Relaxed point defects in NiRuTc2 (Cmcm)

Each is one defect in a periodic cell, named by the atoms that it adds and removes. Nearby atoms may have rearranged, and its site needn't be the most stable one. Unless it was free, the lattice is the bulk crystal's, which may come from another functional.

One Ni vacancy (Ni15Ru16Tc32), relaxed in r2SCAN:
63
Lattice="5.2692 0 8.5273 -5.2692 0 8.5273 -5.2692 -9.2682 0" pbc="T T T"
Ru -5.269 -7.664 3.188
Ni -2.634 -7.716 3.198
Tc -3.996 -5.43 3.171
Tc -1.303 -5.41 3.199
Ru -2.635 -3.053 3.199
Ni 0 -3.086 3.204
Tc -1.33 -0.779 3.195
Tc 1.33 -0.779 3.195
Tc -6.6 -8.485 5.324
Tc -3.938 -8.485 5.324
Ni -5.269 -6.184 5.336
Ru -2.635 -6.212 5.33
Tc -3.967 -3.861 5.322
Tc -1.302 -3.861 5.337
Ru 0 -1.583 5.328
Ni -2.635 -1.55 5.33
Ni -7.903 -7.716 7.461
Ru -5.269 -7.687 7.458
Ni -2.635 -7.716 7.461
Ru 0 -7.664 7.471
Tc -6.572 -5.41 7.46
Tc -3.966 -5.41 7.46
Tc -1.273 -5.43 7.488
Tc 1.273 -5.43 7.488
Ni -5.269 -3.086 7.455
Ru -2.634 -3.053 7.46
Ni 0 -3.082 7.461
Ru 2.634 -3.053 7.46
Tc -3.94 -0.779 7.464
Tc -1.331 -0.777 7.458
Tc 1.331 -0.777 7.458
Tc 3.94 -0.779 7.464
Tc -9.216 -8.472 9.593
Tc -6.6 -8.495 9.593
Tc -3.938 -8.495 9.593
Tc -1.322 -8.472 9.593
Ru -7.881 -6.218 9.593
Ni -5.269 -6.185 9.593
Ru -2.657 -6.218 9.593
Tc -6.572 -3.854 9.593
Tc -3.966 -3.854 9.593
Tc -1.297 -3.865 9.593
Tc 1.297 -3.865 9.593
Ru -5.269 -1.586 9.593
Ru 0 -1.578 9.593
Ni -2.634 -1.548 9.593
Ni 2.634 -1.548 9.593
Ru -5.269 -7.687 11.728
Ni -2.635 -7.716 11.726
Tc -3.966 -5.41 11.726
Tc -1.273 -5.43 11.698
Ru -2.634 -3.053 11.727
Ni 0 -3.082 11.725
Tc -1.331 -0.777 11.729
Tc 1.331 -0.777 11.729
Tc -1.302 -3.861 13.849
Tc -6.6 -8.485 13.862
Tc -3.938 -8.485 13.862
Ni -5.269 -6.184 13.851
Ru -2.635 -6.212 13.857
Tc -3.967 -3.861 13.865
Ru 0 -1.583 13.858
Ni -2.635 -1.55 13.857
